Relaxed crystal structures

HfTiO4 (P-1), relaxed in r2SCAN+rVV10:
{"group": "P-1", "cell": {"a": 4.866, "b": 5.006, "c": 5.325, "alpha": 94.2, "beta": 91.8, "gamma": 94.53}, "sites": [["Hf", "2i", 0.0232, 0.2771, 0.2198], ["Ti", "2i", 0.4767, 0.2441, 0.6911], ["O", "2i", 0.2205, 0.0838, 0.8867], ["O", "2i", 0.247, 0.5913, 0.0765], ["O", "2i", 0.2563, 0.5228, 0.5617], ["O", "2i", 0.2862, 0.0387, 0.3894]]}

Sr2HfTiO6 (I4/m), relaxed in r2SCAN+rVV10:
{"group": "I4/m", "cell": {"a": 5.611, "c": 8.056}, "sites": [["Sr", "4d", 0, 0.5, 0.25], ["Ti", "2a", 0, 0, 0], ["Hf", "2b", 0, 0, 0.5], ["O", "4e", 0, 0, 0.2438], ["O", "8h", 0.202, 0.2845, 0]]}

CoHf3Ti3TaO16 (P1), relaxed in r2SCAN+rVV10:
{"group": "P1", "cell": {"a": 4.834, "b": 9.951, "c": 5.251, "alpha": 95.67, "beta": 91, "gamma": 94.37}, "sites": [["Ta", "1a", 0.0335, 0.1359, 0.2174], ["Hf", "1a", 0.0358, 0.6391, 0.2115], ["Hf", "1a", 0.9577, 0.3507, 0.7851], ["Hf", "1a", 0.9791, 0.8666, 0.7843], ["Co", "1a", 0.4757, 0.124, 0.6735], ["Ti", "1a", 0.4798, 0.6184, 0.6861], ["Ti", "1a", 0.5304, 0.3686, 0.2981], ["Ti", "1a", 0.525, 0.8749, 0.3273], ["O", "1a", 0.2024, 0.052, 0.8941], ["O", "1a", 0.217, 0.537, 0.8734], ["O", "1a", 0.7815, 0.4618, 0.1153], ["O", "1a", 0.7915, 0.965, 0.1387], ["O", "1a", 0.2159, 0.2947, 0.0876], ["O", "1a", 0.2538, 0.8008, 0.0746], ["O", "1a", 0.7167, 0.2096, 0.9563], ["O", "1a", 0.7571, 0.7054, 0.9213], ["O", "1a", 0.2546, 0.2624, 0.5557], ["O", "1a", 0.2538, 0.7584, 0.5557], ["O", "1a", 0.7413, 0.2175, 0.4525], ["O", "1a", 0.747, 0.7382, 0.4362], ["O", "1a", 0.2682, 0.0234, 0.4029], ["O", "1a", 0.3074, 0.5198, 0.3696], ["O", "1a", 0.7112, 0.4704, 0.6063], ["O", "1a", 0.6727, 0.9704, 0.6453]]}

Ca3YCoHf5Ti6O28 (P1), relaxed in r2SCAN+rVV10:
{"group": "P1", "cell": {"a": 7.091, "b": 7.091, "c": 11.422, "alpha": 98.45, "beta": 98.52, "gamma": 61.15}, "sites": [["Ca", "1a", 0.247, 0.496, 0.495], ["Ca", "1a", 0.496, 0.753, 0.0017], ["Ca", "1a", 0.4946, 0.2434, 0.9876], ["Y", "1a", 0.7549, 0.4956, 0.5009], ["Hf", "1a", -0.0024, 0.2374, 0.9726], ["Hf", "1a", 0.7525, -0.0036, 0.5199], ["Hf", "1a", -0.0104, 0.7676, 0.0266], ["Hf", "1a", 0.2363, 0.0033, 0.4688], ["Hf", "1a", 0.4377, 0.5474, 0.2451], ["Ti", "1a", 0.1234, 0.3756, 0.7484], ["Ti", "1a", 0.6165, 0.8868, 0.7525], ["Ti", "1a", 0.8915, 0.6144, 0.2482], ["Ti", "1a", 0.3797, 0.1013, 0.2413], ["Ti", "1a", 0.5705, 0.4733, 0.7446], ["Ti", "1a", 0.1186, 0.8741, 0.746], ["Co", "1a", 0.8673, 0.1281, 0.2476], ["O", "1a", 0.1947, 0.4421, 0.2762], ["O", "1a", 0.5543, 0.8014, 0.2167], ["O", "1a", 0.7933, 0.5527, 0.7115], ["O", "1a", 0.4185, 0.1697, 0.7783], ["O", "1a", 0.3219, 0.6016, 0.079], ["O", "1a", 0.4008, 0.666, 0.4138], ["O", "1a", 0.6644, 0.3904, 0.8928], ["O", "1a", 0.6071, 0.328, 0.5933], ["O", "1a", 0.1102, 0.2996, 0.5673], ["O", "1a", 0.7049, 0.8753, 0.9225], ["O", "1a", 0.8771, 0.6985, 0.4284], ["O", "1a", 0.2892, 0.1198, 0.0674], ["O", "1a", 0.2513, 0.5547, 0.7166], ["O", "1a", 0.4292, 0.7752, 0.7835], ["O", "1a", 0.7708, 0.4277, 0.285], ["O", "1a", 0.5697, 0.2193, 0.212], ["O", "1a", 0.5367, 0.8798, 0.5793], ["O", "1a", 0.0981, 0.4704, 0.9085], ["O", "1a", 0.4585, 0.1119, 0.4126], ["O", "1a", 0.8823, 0.5349, 0.0814], ["O", "1a", 0.8729, 0.1263, 0.4164], ["O", "1a", 0.875, 0.1188, 0.079], ["O", "1a", 0.113, 0.8864, 0.5785], ["O", "1a", 0.1046, 0.8862, 0.9142], ["O", "1a", 0.0513, 0.166, 0.7871], ["O", "1a", 0.8326, 0.9299, 0.7027], ["O", "1a", 0.9395, 0.836, 0.21], ["O", "1a", 0.1598, 0.0547, 0.2872]]}

Ca4CoHf5Ti5TaO28 (P1), relaxed in r2SCAN+rVV10:
{"group": "P1", "cell": {"a": 7.122, "b": 7.111, "c": 11.451, "alpha": 98.57, "beta": 98.61, "gamma": 61.18}, "sites": [["Ca", "1a", 0.247, 0.496, 0.495], ["Ca", "1a", 0.4974, 0.7455, -0.0073], ["Ca", "1a", 0.4953, 0.2412, 0.9799], ["Ca", "1a", 0.756, 0.4911, 0.4972], ["Hf", "1a", 0.9918, 0.2396, 0.9663], ["Hf", "1a", 0.7586, 0.9913, 0.518], ["Hf", "1a", 0.9896, 0.7594, 0.0212], ["Hf", "1a", 0.23, -0.0013, 0.4693], ["Hf", "1a", 0.4517, 0.5499, 0.2418], ["Ti", "1a", 0.1294, 0.3664, 0.7421], ["Ti", "1a", 0.6166, 0.8801, 0.7451], ["Ti", "1a", 0.89, 0.6155, 0.2475], ["Ta", "1a", 0.3749, 0.1081, 0.2372], ["Ti", "1a", 0.5801, 0.4683, 0.7383], ["Ti", "1a", 0.1205, 0.8665, 0.7462], ["Co", "1a", 0.8695, 0.1224, 0.2428], ["O", "1a", 0.1952, 0.4326, 0.2704], ["O", "1a", 0.5555, 0.7951, 0.2117], ["O", "1a", 0.7932, 0.5497, 0.7116], ["O", "1a", 0.4178, 0.1637, 0.7764], ["O", "1a", 0.3236, 0.5989, 0.0773], ["O", "1a", 0.3907, 0.6688, 0.4059], ["O", "1a", 0.6658, 0.3864, 0.8887], ["O", "1a", 0.6062, 0.3183, 0.591], ["O", "1a", 0.119, 0.2914, 0.567], ["O", "1a", 0.7052, 0.8723, 0.9194], ["O", "1a", 0.8786, 0.7001, 0.4187], ["O", "1a", 0.2906, 0.1154, 0.0629], ["O", "1a", 0.2524, 0.5502, 0.7142], ["O", "1a", 0.4293, 0.7712, 0.7784], ["O", "1a", 0.7781, 0.4203, 0.2767], ["O", "1a", 0.5732, 0.217, 0.2076], ["O", "1a", 0.5316, 0.8862, 0.5767], ["O", "1a", 0.1013, 0.4628, 0.9058], ["O", "1a", 0.4637, 0.1072, 0.4072], ["O", "1a", 0.8833, 0.5313, 0.0772], ["O", "1a", 0.879, 0.1127, 0.4109], ["O", "1a", 0.8783, 0.1151, 0.0747], ["O", "1a", 0.1125, 0.8806, 0.5759], ["O", "1a", 0.1083, 0.8808, 0.9116], ["O", "1a", 0.0496, 0.1612, 0.7832], ["O", "1a", 0.8366, 0.9203, 0.6997], ["O", "1a", 0.9361, 0.8327, 0.2037], ["O", "1a", 0.1577, 0.0523, 0.2825]]}

Ca4CoHf5Ti5TaO28 (P1), relaxed in r2SCAN+rVV10:
{"group": "P1", "cell": {"a": 7.174, "b": 7.198, "c": 11.384, "alpha": 99.04, "beta": 99.26, "gamma": 60.94}, "sites": [["Ca", "1a", 0.247, 0.496, 0.493], ["Ca", "1a", 0.4966, 0.7465, 0.9911], ["Ca", "1a", 0.4968, 0.2415, 0.9776], ["Ca", "1a", 0.7489, 0.4911, 0.4913], ["Hf", "1a", 0.9878, 0.2407, 0.9606], ["Hf", "1a", 0.7551, 0.9939, 0.5145], ["Hf", "1a", 0.9914, 0.7623, 0.0148], ["Hf", "1a", 0.2261, 1.0003, 0.4625], ["Ti", "1a", 0.4343, 0.5208, 0.2402], ["Ti", "1a", 0.1344, 0.3637, 0.7384], ["Ti", "1a", 0.6174, 0.877, 0.7397], ["Hf", "1a", 0.8773, 0.6198, 0.244], ["Ta", "1a", 0.3677, 0.1112, 0.2318], ["Ti", "1a", 0.5781, 0.474, 0.734], ["Ti", "1a", 0.1213, 0.8666, 0.7408], ["Co", "1a", 0.8594, 0.1291, 0.236], ["O", "1a", 0.2097, 0.4364, 0.2696], ["O", "1a", 0.5574, 0.8184, 0.2011], ["O", "1a", 0.7916, 0.5514, 0.7084], ["O", "1a", 0.4169, 0.1606, 0.7709], ["O", "1a", 0.3331, 0.5979, 0.0895], ["O", "1a", 0.3823, 0.6742, 0.388], ["O", "1a", 0.6589, 0.3889, 0.8832], ["O", "1a", 0.6043, 0.3205, 0.5862], ["O", "1a", 0.1166, 0.2903, 0.5608], ["O", "1a", 0.7052, 0.8736, 0.9166], ["O", "1a", 0.8802, 0.6953, 0.4263], ["O", "1a", 0.283, 0.1218, 0.0566], ["O", "1a", 0.2511, 0.552, 0.7085], ["O", "1a", 0.428, 0.774, 0.7744], ["O", "1a", 0.7402, 0.4303, 0.2704], ["O", "1a", 0.5686, 0.2123, 0.2003], ["O", "1a", 0.5269, 0.8825, 0.5718], ["O", "1a", 0.1119, 0.4669, 0.9009], ["O", "1a", 0.4621, 0.1041, 0.4042], ["O", "1a", 0.8829, 0.5297, 0.0646], ["O", "1a", 0.8742, 0.1088, 0.405], ["O", "1a", 0.8725, 0.1221, 0.067], ["O", "1a", 0.1148, 0.8808, 0.5712], ["O", "1a", 0.1163, 0.8747, 0.909], ["O", "1a", 0.0485, 0.1618, 0.7795], ["O", "1a", 0.8351, 0.9223, 0.6962], ["O", "1a", 0.9415, 0.8389, 0.1951], ["O", "1a", 0.1395, 0.0827, 0.2793]]}

Ca4CoHf5Ti5SbO28 (P1), relaxed in r2SCAN+rVV10:
{"group": "P1", "cell": {"a": 7.157, "b": 7.186, "c": 11.41, "alpha": 99.04, "beta": 99.25, "gamma": 60.94}, "sites": [["Ca", "1a", 0.247, 0.496, 0.493], ["Ca", "1a", 0.4959, 0.7473, 0.9905], ["Ca", "1a", 0.4971, 0.2434, 0.9766], ["Ca", "1a", 0.7496, 0.4906, 0.4912], ["Hf", "1a", 0.9885, 0.2425, 0.9608], ["Hf", "1a", 0.7555, 0.9944, 0.5139], ["Hf", "1a", 0.9924, 0.7626, 0.0141], ["Hf", "1a", 0.2281, 0.0009, 0.4627], ["Ti", "1a", 0.4373, 0.5299, 0.2392], ["Ti", "1a", 0.1331, 0.3654, 0.7378], ["Ti", "1a", 0.6176, 0.8785, 0.7398], ["Hf", "1a", 0.8714, 0.6266, 0.2434], ["Sb", "1a", 0.3671, 0.1198, 0.2319], ["Ti", "1a", 0.5784, 0.4741, 0.7338], ["Ti", "1a", 0.1208, 0.8683, 0.7402], ["Co", "1a", 0.8617, 0.1291, 0.2353], ["O", "1a", 0.2087, 0.4357, 0.2679], ["O", "1a", 0.5484, 0.8163, 0.2024], ["O", "1a", 0.7921, 0.5522, 0.7079], ["O", "1a", 0.417, 0.1619, 0.7705], ["O", "1a", 0.3318, 0.5978, 0.087], ["O", "1a", 0.3821, 0.6719, 0.3886], ["O", "1a", 0.6599, 0.3898, 0.883], ["O", "1a", 0.605, 0.3208, 0.5863], ["O", "1a", 0.1159, 0.2911, 0.5618], ["O", "1a", 0.7054, 0.8745, 0.9155], ["O", "1a", 0.8805, 0.6954, 0.4255], ["O", "1a", 0.2851, 0.1232, 0.0574], ["O", "1a", 0.2511, 0.5526, 0.7087], ["O", "1a", 0.4282, 0.7747, 0.7736], ["O", "1a", 0.742, 0.4299, 0.2692], ["O", "1a", 0.5683, 0.2154, 0.1986], ["O", "1a", 0.5284, 0.8834, 0.5711], ["O", "1a", 0.1106, 0.467, 0.901], ["O", "1a", 0.458, 0.1088, 0.4047], ["O", "1a", 0.8802, 0.532, 0.0649], ["O", "1a", 0.8741, 0.1092, 0.4041], ["O", "1a", 0.8736, 0.123, 0.0669], ["O", "1a", 0.1136, 0.8815, 0.571], ["O", "1a", 0.1162, 0.8764, 0.9085], ["O", "1a", 0.0486, 0.163, 0.7797], ["O", "1a", 0.8346, 0.9241, 0.6959], ["O", "1a", 0.9432, 0.8392, 0.1946], ["O", "1a", 0.1439, 0.0799, 0.2831]]}

Ca4CoHf6Ti5O27F (P1), relaxed in r2SCAN+rVV10:
{"group": "P1", "cell": {"a": 7.206, "b": 7.221, "c": 11.442, "alpha": 99.35, "beta": 99.22, "gamma": 60.65}, "sites": [["Ca", "1a", 0.247, 0.496, 0.493], ["Ca", "1a", 0.4918, 0.7534, 0.9917], ["Ca", "1a", 0.4937, 0.2527, 0.9793], ["Ca", "1a", 0.7529, 0.4953, 0.4979], ["Hf", "1a", 0.9933, 0.2474, 0.9655], ["Hf", "1a", 0.7533, 1.0037, 0.5168], ["Hf", "1a", 0.9888, 0.7678, 0.0178], ["Hf", "1a", 0.2368, -0.0011, 0.4743], ["Ti", "1a", 0.4682, 0.5705, 0.2381], ["Ti", "1a", 0.1338, 0.3686, 0.7426], ["Ti", "1a", 0.6195, 0.8808, 0.7458], ["Hf", "1a", 0.8782, 0.6297, 0.2498], ["Hf", "1a", 0.3881, 0.1274, 0.2331], ["Ti", "1a", 0.5771, 0.4806, 0.7379], ["Ti", "1a", 0.1186, 0.8712, 0.7449], ["Co", "1a", 0.8554, 0.1388, 0.2393], ["O", "1a", 0.1819, 0.4241, 0.282], ["O", "1a", 0.5383, 0.792, 0.2093], ["O", "1a", 0.7932, 0.5554, 0.7137], ["O", "1a", 0.4169, 0.1654, 0.7732], ["O", "1a", 0.3186, 0.6074, 0.0891], ["O", "1a", 0.3795, 0.6752, 0.3856], ["O", "1a", 0.6613, 0.3933, 0.8858], ["O", "1a", 0.6025, 0.331, 0.5891], ["O", "1a", 0.1169, 0.2934, 0.5648], ["O", "1a", 0.7039, 0.8812, 0.9183], ["O", "1a", 0.8761, 0.707, 0.432], ["O", "1a", 0.2934, 0.1206, 0.0533], ["O", "1a", 0.2495, 0.557, 0.7131], ["O", "1a", 0.4268, 0.7794, 0.7791], ["O", "1a", 0.7707, 0.427, 0.2821], ["O", "1a", 0.5659, 0.2532, 0.2038], ["O", "1a", 0.5242, 0.876, 0.5781], ["O", "1a", 0.1088, 0.4722, 0.9038], ["O", "1a", 0.463, 0.1012, 0.4124], ["O", "1a", 0.8804, 0.5398, 0.0681], ["O", "1a", 0.8773, 0.1115, 0.408], ["O", "1a", 0.8779, 0.1308, 0.0732], ["O", "1a", 0.1197, 0.8832, 0.5758], ["O", "1a", 0.109, 0.882, 0.9108], ["O", "1a", 0.0515, 0.1655, 0.7835], ["O", "1a", 0.832, 0.9289, 0.697], ["O", "1a", 0.9092, 0.8609, 0.194], ["F", "1a", 0.1539, 0.0522, 0.2816]]}

Ca3YCoHf6Ti5O28 (P1), relaxed in r2SCAN+rVV10:
{"group": "P1", "cell": {"a": 7.186, "b": 7.19, "c": 11.418, "alpha": 99.09, "beta": 99.28, "gamma": 60.84}, "sites": [["Ca", "1a", 0.247, 0.496, 0.493], ["Ca", "1a", 0.4951, 0.7493, 0.9962], ["Ca", "1a", 0.4955, 0.2455, 0.982], ["Y", "1a", 0.7486, 0.4929, 0.4958], ["Hf", "1a", 0.9933, 0.2383, 0.9643], ["Hf", "1a", 0.7477, 0.9984, 0.5181], ["Hf", "1a", 0.9916, 0.7683, 0.0205], ["Hf", "1a", 0.2324, 0.0001, 0.4664], ["Ti", "1a", 0.434, 0.5302, 0.2422], ["Ti", "1a", 0.1301, 0.3687, 0.7437], ["Ti", "1a", 0.619, 0.8803, 0.7475], ["Hf", "1a", 0.8722, 0.6245, 0.2455], ["Hf", "1a", 0.3651, 0.1168, 0.234], ["Ti", "1a", 0.569, 0.4791, 0.7394], ["Ti", "1a", 0.1188, 0.8708, 0.7418], ["Co", "1a", 0.8582, 0.1343, 0.2425], ["O", "1a", 0.2065, 0.4532, 0.2753], ["O", "1a", 0.5517, 0.803, 0.2049], ["O", "1a", 0.791, 0.5527, 0.709], ["O", "1a", 0.4162, 0.1631, 0.7714], ["O", "1a", 0.3248, 0.6017, 0.0899], ["O", "1a", 0.3975, 0.666, 0.3982], ["O", "1a", 0.6585, 0.3907, 0.8861], ["O", "1a", 0.6053, 0.33, 0.5891], ["O", "1a", 0.1051, 0.2981, 0.5618], ["O", "1a", 0.7061, 0.8757, 0.9186], ["O", "1a", 0.8759, 0.6955, 0.4324], ["O", "1a", 0.2887, 0.1197, 0.0504], ["O", "1a", 0.252, 0.5535, 0.7109], ["O", "1a", 0.4271, 0.7775, 0.7792], ["O", "1a", 0.7485, 0.431, 0.2834], ["O", "1a", 0.567, 0.2289, 0.2007], ["O", "1a", 0.5338, 0.8706, 0.5753], ["O", "1a", 0.1082, 0.4735, 0.9014], ["O", "1a", 0.4569, 0.1104, 0.4157], ["O", "1a", 0.8866, 0.5297, 0.068], ["O", "1a", 0.8615, 0.1221, 0.4119], ["O", "1a", 0.8789, 0.1234, 0.0728], ["O", "1a", 0.1143, 0.8822, 0.5738], ["O", "1a", 0.1103, 0.8783, 0.9097], ["O", "1a", 0.0501, 0.1642, 0.7818], ["O", "1a", 0.8312, 0.9293, 0.6994], ["O", "1a", 0.9287, 0.8485, 0.1982], ["O", "1a", 0.1396, 0.0749, 0.2907]]}

Ca3YCoHf5Ti5SnO28 (P1), relaxed in r2SCAN+rVV10:
{"group": "P1", "cell": {"a": 7.172, "b": 7.176, "c": 11.426, "alpha": 99.1, "beta": 99.26, "gamma": 60.82}, "sites": [["Ca", "1a", 0.247, 0.496, 0.493], ["Ca", "1a", 0.4938, 0.7517, 0.997], ["Ca", "1a", 0.495, 0.2477, 0.9826], ["Y", "1a", 0.7489, 0.4938, 0.4965], ["Hf", "1a", 0.993, 0.2402, 0.9653], ["Hf", "1a", 0.7478, 0.9995, 0.5178], ["Hf", "1a", 0.9917, 0.7695, 0.0205], ["Hf", "1a", 0.233, 0.0012, 0.4664], ["Ti", "1a", 0.4368, 0.5372, 0.2422], ["Ti", "1a", 0.1286, 0.371, 0.744], ["Ti", "1a", 0.6187, 0.8822, 0.748], ["Hf", "1a", 0.8712, 0.6271, 0.2456], ["Sn", "1a", 0.3656, 0.122, 0.2349], ["Ti", "1a", 0.5683, 0.4799, 0.7399], ["Ti", "1a", 0.1181, 0.8729, 0.7418], ["Co", "1a", 0.8592, 0.135, 0.2421], ["O", "1a", 0.2063, 0.4506, 0.2744], ["O", "1a", 0.5465, 0.8037, 0.2075], ["O", "1a", 0.7909, 0.554, 0.709], ["O", "1a", 0.4158, 0.1649, 0.7717], ["O", "1a", 0.3244, 0.6026, 0.089], ["O", "1a", 0.396, 0.6657, 0.3984], ["O", "1a", 0.6581, 0.3922, 0.8865], ["O", "1a", 0.6055, 0.3309, 0.5894], ["O", "1a", 0.1047, 0.2993, 0.5626], ["O", "1a", 0.7055, 0.8774, 0.9185], ["O", "1a", 0.8762, 0.696, 0.4323], ["O", "1a", 0.2885, 0.1225, 0.0528], ["O", "1a", 0.2515, 0.5548, 0.7114], ["O", "1a", 0.4267, 0.7789, 0.7793], ["O", "1a", 0.7484, 0.4319, 0.2823], ["O", "1a", 0.5664, 0.2302, 0.2014], ["O", "1a", 0.534, 0.8718, 0.575], ["O", "1a", 0.1071, 0.4747, 0.9021], ["O", "1a", 0.455, 0.1128, 0.4158], ["O", "1a", 0.8829, 0.5331, 0.0682], ["O", "1a", 0.8627, 0.1228, 0.4115], ["O", "1a", 0.8775, 0.1251, 0.073], ["O", "1a", 0.1134, 0.8835, 0.5742], ["O", "1a", 0.11, 0.8803, 0.9101], ["O", "1a", 0.0495, 0.1661, 0.7827], ["O", "1a", 0.8303, 0.9314, 0.6994], ["O", "1a", 0.9306, 0.8488, 0.1988], ["O", "1a", 0.1423, 0.0746, 0.2915]]}

Ca4CoHf5Ti5TaO28 (P1), relaxed in r2SCAN+rVV10:
{"group": "P1", "cell": {"a": 7.262, "b": 7.278, "c": 11.345, "alpha": 99.35, "beta": 99.45, "gamma": 60.58}, "sites": [["Ca", "1a", 0.247, 0.496, 0.493], ["Ca", "1a", 0.4934, 0.754, 0.9979], ["Ca", "1a", 0.4981, 0.2477, 0.9843], ["Ca", "1a", 0.7496, 0.4934, 0.4953], ["Hf", "1a", 0.9889, 0.2502, 0.9626], ["Hf", "1a", 0.7534, 0.9983, 0.5219], ["Hf", "1a", 1.0013, 0.7483, 0.0148], ["Hf", "1a", 0.2405, -0.0087, 0.4704], ["Co", "1a", 0.4392, 0.5439, 0.2435], ["Ti", "1a", 0.1463, 0.3547, 0.7393], ["Ti", "1a", 0.6272, 0.8703, 0.7475], ["Hf", "1a", 0.8666, 0.63, 0.2496], ["Ta", "1a", 0.365, 0.1291, 0.2376], ["Ti", "1a", 0.575, 0.4805, 0.7385], ["Ti", "1a", 0.1236, 0.8671, 0.7456], ["Ti", "1a", 0.8659, 0.1293, 0.2402], ["O", "1a", 0.179, 0.4311, 0.28], ["O", "1a", 0.5553, 0.8359, 0.2024], ["O", "1a", 0.7896, 0.5561, 0.714], ["O", "1a", 0.42, 0.1596, 0.7751], ["O", "1a", 0.3336, 0.5993, 0.091], ["O", "1a", 0.3873, 0.6673, 0.3949], ["O", "1a", 0.66, 0.3902, 0.8863], ["O", "1a", 0.6059, 0.3251, 0.5915], ["O", "1a", 0.1193, 0.2884, 0.5652], ["O", "1a", 0.7095, 0.8785, 0.9214], ["O", "1a", 0.8757, 0.7054, 0.4333], ["O", "1a", 0.2791, 0.1302, 0.0604], ["O", "1a", 0.2531, 0.5537, 0.7139], ["O", "1a", 0.4279, 0.7793, 0.7802], ["O", "1a", 0.7525, 0.4365, 0.2775], ["O", "1a", 0.5592, 0.2284, 0.208], ["O", "1a", 0.53, 0.8836, 0.577], ["O", "1a", 0.1144, 0.464, 0.905], ["O", "1a", 0.4663, 0.1095, 0.4107], ["O", "1a", 0.8776, 0.5372, 0.0662], ["O", "1a", 0.8739, 0.1072, 0.4105], ["O", "1a", 0.8751, 0.1375, 0.0733], ["O", "1a", 0.119, 0.8811, 0.5763], ["O", "1a", 0.1142, 0.8773, 0.9136], ["O", "1a", 0.0531, 0.1626, 0.7825], ["O", "1a", 0.8372, 0.9225, 0.7021], ["O", "1a", 0.9384, 0.8406, 0.1935], ["O", "1a", 0.1557, 0.0668, 0.2886]]}
